Relaxed surfaces of AgIn3P2Te2 (P-4m2)

Miller indices refer to the conventional cell with roughly a = 4.4 Å, c = 12.8 Å. A slab's termination, or an adsorbate's site, needn't be the most stable one. Unless it was free, the lattice is the bulk crystal's, which may come from another functional.

A (100) slab (3 Ag, 9 In, 6 P and 6 Te atoms), relaxed in r2SCAN+rVV10 with the first 8 atoms held:
24
Lattice="4.3009 0 0 0 12.6294 0 0 0 25.1521" pbc="T T F"
Ag 0 0 11.501
P 2.15 4.896 11.501
In 0 6.315 11.501
Te 2.15 10.915 11.501
Te 0 1.715 13.651
In 2.15 3.48 13.651
P 0 7.733 13.651
In 2.15 9.149 13.651
Te 2.15 10.643 6.891
P 2.15 4.778 7.108
In 0 5.96 7.75
Ag 0 12.048 7.759
In 2.15 9.231 9.23
Te 0 1.676 9.293
In 2.15 3.473 9.305
P 0 7.828 9.453
P 2.15 4.844 15.789
In 0 6.316 15.825
Te 2.15 11.049 15.815
Ag 0 0.285 16.044
In 2.15 2.756 17.202
In 2.15 8.793 17.428
P 0 7.588 18.041
Te 0 1.627 18.53

A (214) slab (7 Ag, 21 In, 14 P and 14 Te atoms), relaxed in r2SCAN+rVV10 with the first 20 atoms held:
56
Lattice="9.617 0 0 3.8468 14.7883 0 0 0 25.7441" pbc="T T F"
Ag 3.847 4.003 11.236
Te 1.923 5.967 11.165
In 5.77 11.397 11.236
P 3.847 13.108 11.319
In 2.885 8.475 11.889
P 10.579 10.185 11.974
Te 8.655 2.538 12.128
In 0.962 0.53 12.225
Te 7.694 6.968 12.808
Ag 9.617 5.003 12.878
In 11.54 12.397 12.878
P 9.617 14.109 12.962
In 8.655 9.476 13.532
P 6.732 11.186 13.616
Te 4.809 3.539 13.77
In 6.732 1.531 13.867
Ag 5.77 6.004 14.521
Te 3.847 7.969 14.45
In 7.694 13.398 14.521
P 1.923 0.321 14.604
Te 4.646 14.336 6.969
Te 9.699 4.041 7.32
P 11.351 11.196 7.909
In 6.014 12.155 7.897
In 3.962 10.259 8.394
Ag 1.095 1.851 8.453
P 8.452 8.242 8.544
Te 6.668 0.637 8.694
In 9.814 6.19 8.933
In 12.35 13.369 8.873
Ag 8.008 3.112 9.342
Te 5.79 4.819 9.478
In 9.626 10.257 9.535
P 7.761 12.122 9.761
In 6.699 7.31 10.123
Te 2.863 1.549 10.507
P 4.853 9.114 10.472
In 8.715 14.385 10.504
In 4.84 10.48 15.185
P 12.646 12.336 15.283
In 2.899 2.468 15.555
Te 10.562 4.553 15.573
Ag 11.189 7.16 15.587
P 7.63 1.406 16.322
Te 9.365 8.981 16.322
In 3.986 14.587 16.33
In 10.625 11.399 16.361
In 8.043 3.945 16.49
P 8.805 13.055 16.888
Ag 6.887 8.145 17.232
In 5.361 0.739 17.259
Te 6.128 5.579 17.412
In 6.546 12.698 17.929
Te 5.296 10.263 18.001
P 3.184 1.721 18.058
P 1.687 0.131 18.474

A (201) slab (5 Ag, 15 In, 10 P and 10 Te atoms), relaxed in r2SCAN+rVV10 with the first 15 atoms held:
40
Lattice="4.3009 0 0 0 25.6223 0 0 0 24.7117" pbc="T T F"
In 2.15 21.109 10.568
Te 2.15 10.038 10.864
Ag 0 11.728 11.152
Te 0 0.608 11.44
In 2.15 2.348 11.736
P 2.15 16.555 11.974
In 0 17.953 12.212
P 0 6.54 12.45
In 2.15 7.937 12.688
Te 2.15 22.488 12.984
Ag 0 24.178 13.272
Te 0 13.058 13.56
In 2.15 14.798 13.856
P 2.15 3.383 14.094
In 0 4.781 14.332
Te 0 1.112 6.969
P 2.15 17.05 7.668
In 2.15 2.398 8.046
P 0 7.07 8.028
In 0 18.1 8.455
Te 2.15 23.01 8.523
In 2.15 8.162 8.826
Te 0 13.649 9.136
Ag 0 24.592 9.095
In 2.15 15.372 9.637
P 2.15 4.088 9.876
In 0 5.528 10.06
P 0 19.738 10.4
P 0 19.054 14.511
In 2.15 0.873 14.765
Ag 0 10.778 14.889
In 2.15 20.401 14.91
Te 2.15 9.173 15.239
In 0 16.921 15.861
Te 0 25.484 16.196
P 2.15 15.634 16.282
In 2.15 6.672 16.48
Ag 0 22.79 16.549
P 0 5.419 16.823
Te 2.15 21.406 17.458

A (311) slab (16 Ag, 48 In, 32 P and 32 Te atoms), relaxed in r2SCAN+rVV10 with the first 46 atoms held:
128
Lattice="13.6005 0 0 5.4402 25.4048 0 0 0 25.2179" pbc="T T F"
Te 6.12 11.362 10.764
Te 15.641 24.064 10.764
In 8.16 3.897 10.884
In 4.08 16.599 10.884
P 12.92 8.198 11.105
P 8.84 20.901 11.105
Ag 1.36 0.437 11.257
Ag 10.88 13.139 11.257
P 6.12 5.378 11.409
P 15.641 18.08 11.409
In 4.08 9.679 11.629
In 13.6 22.382 11.629
Te 12.92 2.215 11.749
Te 8.84 14.917 11.749
In 10.88 6.861 11.933
In 6.8 19.563 11.933
Te 15.641 11.507 12.116
Te 11.56 24.21 12.116
In 4.08 4.042 12.236
In 13.6 16.745 12.236
P 8.84 8.344 12.457
P 4.76 21.046 12.457
Ag 10.88 0.582 12.609
Ag 6.8 13.285 12.609
P 2.04 5.523 12.761
P 11.56 18.226 12.761
In 13.6 9.825 12.982
In 9.52 22.527 12.982
Te 8.84 2.36 13.101
Te 4.76 15.063 13.101
In 6.8 7.006 13.285
In 16.321 19.709 13.285
Te 11.56 11.653 13.469
Te 7.48 24.355 13.469
In 13.6 4.188 13.589
In 9.52 16.89 13.589
P 4.76 8.49 13.809
P 14.281 21.192 13.809
Ag 6.8 0.728 13.961
Ag 16.321 13.431 13.961
P 11.56 5.669 14.113
P 7.48 18.372 14.113
In 9.52 9.971 14.334
In 5.44 22.673 14.334
Te 4.76 2.506 14.454
Te 14.281 15.208 14.454
Te 11.424 2.266 7.252
Te 6.888 15.161 7.324
Te 10.214 23.655 7.387
Te 14.216 10.884 7.472
P 5.079 4.908 7.564
P 14.578 17.562 7.556
In 3.641 10.265 7.796
In 13.235 22.904 7.801
Ag 13.107 0.384 8.037
Te 7.187 3.61 8.06
Te 16.722 16.275 8.056
P 16.824 20.773 8.239
P 7.306 8.14 8.287
In 8.666 6.129 8.538
In 4.602 18.75 8.519
P 14.417 5.23 8.569
P 10.293 17.884 8.576
In 2.999 4.001 8.68
In 12.491 16.683 8.668
Ag 10.314 0.401 8.773
Ag 6.183 13.203 8.879
Te 10.093 11.321 9.177
In 8.601 22.557 9.235
In 5.374 6.776 9.339
In 12.462 9.944 9.321
In 8.356 16.351 9.309
In 14.875 19.429 9.305
In 12.512 3.741 9.389
Te 6.12 23.819 9.353
P 3.332 8.237 9.7
Ag 14.588 12.315 9.72
P 12.849 20.918 9.705
Ag 10.534 24.992 9.713
P 10.337 5.136 10.124
In 8.236 9.503 10.24
P 6.26 17.835 10.173
In 17.643 22.085 10.238
Te 3.61 1.893 10.395
Te 13.125 14.602 10.417
In 15.024 6.751 10.535
In 10.926 19.409 10.52
In 2.809 7.113 14.723
In 12.31 19.835 14.702
In 5.505 17.037 14.942
Te 16.919 24.446 14.921
In 9.651 4.238 14.979
Te 7.36 11.729 14.967
P 14.21 8.585 15.163
P 10.164 21.32 15.17
P 7.596 5.663 15.323
P 17.057 18.401 15.354
Ag 2.906 0.689 15.6
Ag 12.417 13.35 15.57
In 14.741 22.781 15.739
In 5.239 9.981 15.792
Ag 5.171 13.801 15.764
In 5.302 4.815 15.88
In 14.76 17.533 15.887
In 7.903 20.224 15.921
Ag 12.113 1.446 16.006
Te 0.839 2.984 16.007
In 11.98 7.443 15.995
Te 10.321 15.595 15.983
Ag 7.953 14.184 16.054
Te 12.911 24.797 16.376
In 14.324 10.746 16.495
Te 3.316 11.908 16.483
In 10.467 23.508 16.517
In 7.878 7.732 16.715
P 10.06 9.008 16.661
In 17.361 20.496 16.714
P 5.98 21.724 16.672
P 13.508 19.349 17.048
In 12.513 4.839 17.12
P 4.015 6.594 17.057
In 8.519 17.577 17.09
Te 10.272 3.043 17.394
Te 6.074 15.866 17.429
P 5.508 8.164 17.599
P 14.986 20.94 17.562
Te 8.486 24.607 17.877
Te 12.681 12.143 17.997

A (113) slab (10 Ag, 30 In, 20 P and 20 Te atoms), relaxed in r2SCAN+rVV10 with the first 30 atoms held:
80
Lattice="12.1647 0 0 3.0412 15.5801 0 0 0 26.726" pbc="T T F"
Te 7.603 7.957 11.126
Te 13.685 7.957 11.126
In 6.082 5.636 11.325
In 12.165 5.636 11.325
P 1.521 3.597 11.728
P 7.603 3.597 11.728
In 6.082 1.557 12.13
In 12.165 1.557 12.13
P 4.562 15.097 12.532
P 10.644 15.097 12.532
In 3.041 13.058 12.936
In 9.123 13.058 12.936
Te 4.562 10.737 13.135
Te 10.644 10.737 13.135
Ag 3.041 8.457 13.363
Ag 9.123 8.457 13.363
Te 4.562 6.176 13.591
Te 10.644 6.176 13.591
In 3.041 3.855 13.79
In 9.123 3.855 13.79
P 4.562 1.816 14.194
P 10.644 1.816 14.194
In 6.082 15.356 14.596
In 12.165 15.356 14.596
P 7.603 13.316 14.998
P 13.685 13.316 14.998
In 6.082 11.277 15.401
In 12.165 11.277 15.401
Te 7.603 8.956 15.6
Te 13.685 8.956 15.6
P 1.801 2.943 7.546
Te 10.805 14.656 7.94
P 6.695 3.799 8.011
In 13.079 5.239 8.033
Te 4.514 9.464 8.072
Te 10.825 9.951 8.114
Te 4.635 14.326 8.056
In 0.313 1.185 8.501
In 6.285 1.348 8.519
In 2.731 7.446 8.611
Ag 3.606 11.847 9.003
Ag 9.708 12.304 8.964
P 5.064 4.922 9.089
P 10.722 5.453 9.18
In 9.765 7.829 9.394
In 8.919 3.53 9.56
In 3.194 3.229 9.738
P 10.517 1.431 10.075
P 4.464 1.074 10.225
In 12.146 14.857 10.424
Ag 5.629 10.082 10.536
In 6.024 14.587 10.465
Ag 11.924 10.19 10.652
Te 7.582 12.291 10.68
Te 13.645 12.495 10.651
Te 1.428 4.488 16.041
Te 7.621 4.554 16.076
Ag 5.809 6.77 16.076
Ag 11.71 6.779 16.204
In 12.167 2.082 16.292
In 6.007 2.297 16.275
P 7.49 0.237 16.496
P 4.449 15.499 16.65
In 9.315 13.627 16.999
In 2.844 13.43 17.153
In 3.662 9.137 17.331
P 4.636 11.488 17.538
Ag 3.58 4.762 17.691
P 11.236 12.008 17.686
Ag 9.748 4.829 17.814
In 3.369 0.022 18.234
In 9.342 0.07 18.181
In 8.575 9.176 18.226
Te 4.743 7.039 18.63
Te 4.679 2.43 18.736
Te 10.796 2.369 18.742
Te 10.534 7.306 18.67
In 6.972 11.554 18.727
P 12.832 13.209 18.71
P 7.895 13.841 19.184

A (113) slab (16 Ag, 48 In, 32 P and 32 Te atoms), relaxed in r2SCAN+rVV10 with the first 30 atoms held:
128
Lattice="12.1647 0 0 3.0412 15.5801 0 0 0 34.1216" pbc="T T F"
P 7.603 13.316 14.998
P 13.685 13.316 14.998
In 6.082 11.277 15.401
In 12.165 11.277 15.401
Te 7.603 8.956 15.6
Te 13.685 8.956 15.6
Ag 6.082 6.676 15.828
Ag 12.165 6.676 15.828
Te 1.521 4.395 16.057
Te 7.603 4.395 16.057
In 6.082 2.074 16.256
In 12.165 2.074 16.256
P 1.521 0.035 16.659
P 7.603 0.035 16.659
In 3.041 13.575 17.061
In 9.123 13.575 17.061
P 4.562 11.535 17.463
P 10.644 11.535 17.463
In 3.041 9.497 17.866
In 9.123 9.497 17.866
Te 4.562 7.175 18.065
Te 10.644 7.175 18.065
Ag 3.041 4.895 18.293
Ag 9.123 4.895 18.293
Te 4.562 2.614 18.522
Te 10.644 2.614 18.522
In 3.041 0.293 18.721
In 9.123 0.293 18.721
P 7.603 13.835 19.124
P 13.685 13.835 19.124
P 1.775 3.27 7.597
Te 3.907 9.714 7.903
Te 4.73 14.6 7.969
Te 10.899 14.573 7.973
P 6.931 3.606 8.092
In 12.944 5.542 8.116
Te 11.038 9.726 8.127
In 0.375 1.427 8.518
In 13.777 8.287 8.542
In 6.357 1.217 8.632
Ag 3.527 12.253 8.774
P 5.322 4.864 8.982
Ag 9.998 12.183 9.148
P 10.705 5.405 9.467
In 9.766 7.749 9.587
In 3.325 3.353 9.684
In 8.95 3.458 9.788
P 10.602 1.448 10.141
Ag 5.301 10.272 10.214
P 4.491 1.142 10.301
In 6.065 14.645 10.432
In 12.202 14.903 10.449
Te 7.601 12.295 10.549
Te 13.659 12.542 10.629
Ag 11.826 10.382 10.735
Te 7.351 8.179 10.853
In 6.191 5.561 11.271
Te 13.508 8.121 11.355
In 12.234 5.633 11.573
P 1.667 3.628 11.757
P 7.658 3.592 11.982
In 12.252 1.614 12.162
In 6.102 1.564 12.266
P 4.55 15.051 12.496
P 10.628 15.056 12.507
In 3.003 13.036 12.932
In 9.043 13.024 12.876
Te 4.707 10.83 12.974
Ag 8.864 8.494 13.131
Te 10.572 10.726 13.156
Ag 3.162 8.627 13.401
Te 4.612 6.262 13.492
Te 10.521 6.29 13.66
In 3.124 3.924 13.83
In 9.243 3.844 13.915
P 10.692 1.77 14.204
P 4.532 1.816 14.261
In 6.06 15.335 14.578
In 12.144 15.33 14.576
In 6.074 11.817 19.543
In 12.129 11.819 19.547
P 7.639 9.783 19.904
P 13.668 9.774 19.875
In 6.205 7.707 20.206
In 12.246 7.668 20.291
Te 7.487 5.268 20.468
Te 1.564 5.321 20.622
Ag 12.293 2.949 20.716
Te 7.526 0.836 20.971
Ag 5.816 3.07 20.988
Te 1.677 0.752 21.146
In 3.029 14.113 21.2
In 9.013 14.132 21.24
P 4.603 12.094 21.641
P 10.571 12.102 21.599
In 3.091 10.012 21.864
In 9.18 9.953 21.955
P 4.622 7.963 22.137
P 10.786 7.961 22.364
In 9.196 5.957 22.547
Te 10.487 3.482 22.768
In 3.151 5.992 22.845
Te 4.318 3.372 23.276
Ag 8.782 1.253 23.379
Te 13.688 14.703 23.49
In 12.1 12.429 23.635
Te 7.576 14.757 23.593
In 6.164 12.326 23.732
P 13.623 10.401 23.815
Ag 2.292 1.25 23.912
P 7.555 10.152 23.993
In 5.906 8.123 24.333
In 12.455 8.199 24.432
In 6.734 3.837 24.525
P 7.67 6.182 24.656
Ag 9.986 15.007 24.972
P 2.278 6.674 25.134
Ag 3.565 14.874 25.355
In 3.309 10.325 25.499
In 10.759 3.289 25.579
In 9.508 10.156 25.6
Te 7.997 1.861 25.995
In 9.908 6.038 26.009
P 3.884 7.936 26.024
Te 10.831 12.573 26.124
Te 0.885 1.848 26.213
Te 4.789 12.549 26.187
P 10.908 8.313 26.522

A (112) slab (4 Ag, 12 In, 8 P and 8 Te atoms), relaxed in r2SCAN+rVV10 with the first 13 atoms held:
32
Lattice="6.0823 0 0 0 14.0177 0 0 0 25.2312" pbc="T T F"
In 3.041 0.496 10.695
P 1.521 4.988 11.171
Te 4.562 12.264 11.299
In 0 3.05 11.925
Ag 3.041 10.059 11.925
Te 4.562 7.854 12.551
P 1.521 1.112 12.68
In 3.041 5.604 13.155
In 0 13.194 13.435
P 4.562 3.668 13.911
Te 1.521 10.944 14.039
In 3.041 1.731 14.665
Ag 0 8.739 14.665
P 0.758 4.548 7.493
In 4.821 8.682 7.799
P 5.181 5.842 8.296
Te 1.671 13.898 8.29
In 0.242 2.264 8.444
In 2.998 4.544 9.109
Te 1.659 9.132 9.479
Ag 0.644 11.684 9.676
P 4.397 2.508 10.03
In 0.113 6.949 10.445
Te 1.39 6.405 15.347
P 4.71 13.957 15.459
In 3.654 11.687 15.674
In 5.99 4.004 16.002
Ag 3.293 7.893 16.384
P 1.79 2.378 16.767
Te 4.916 9.796 17.136
Te 3.786 3.396 17.913
In 5.766 0.66 18.067
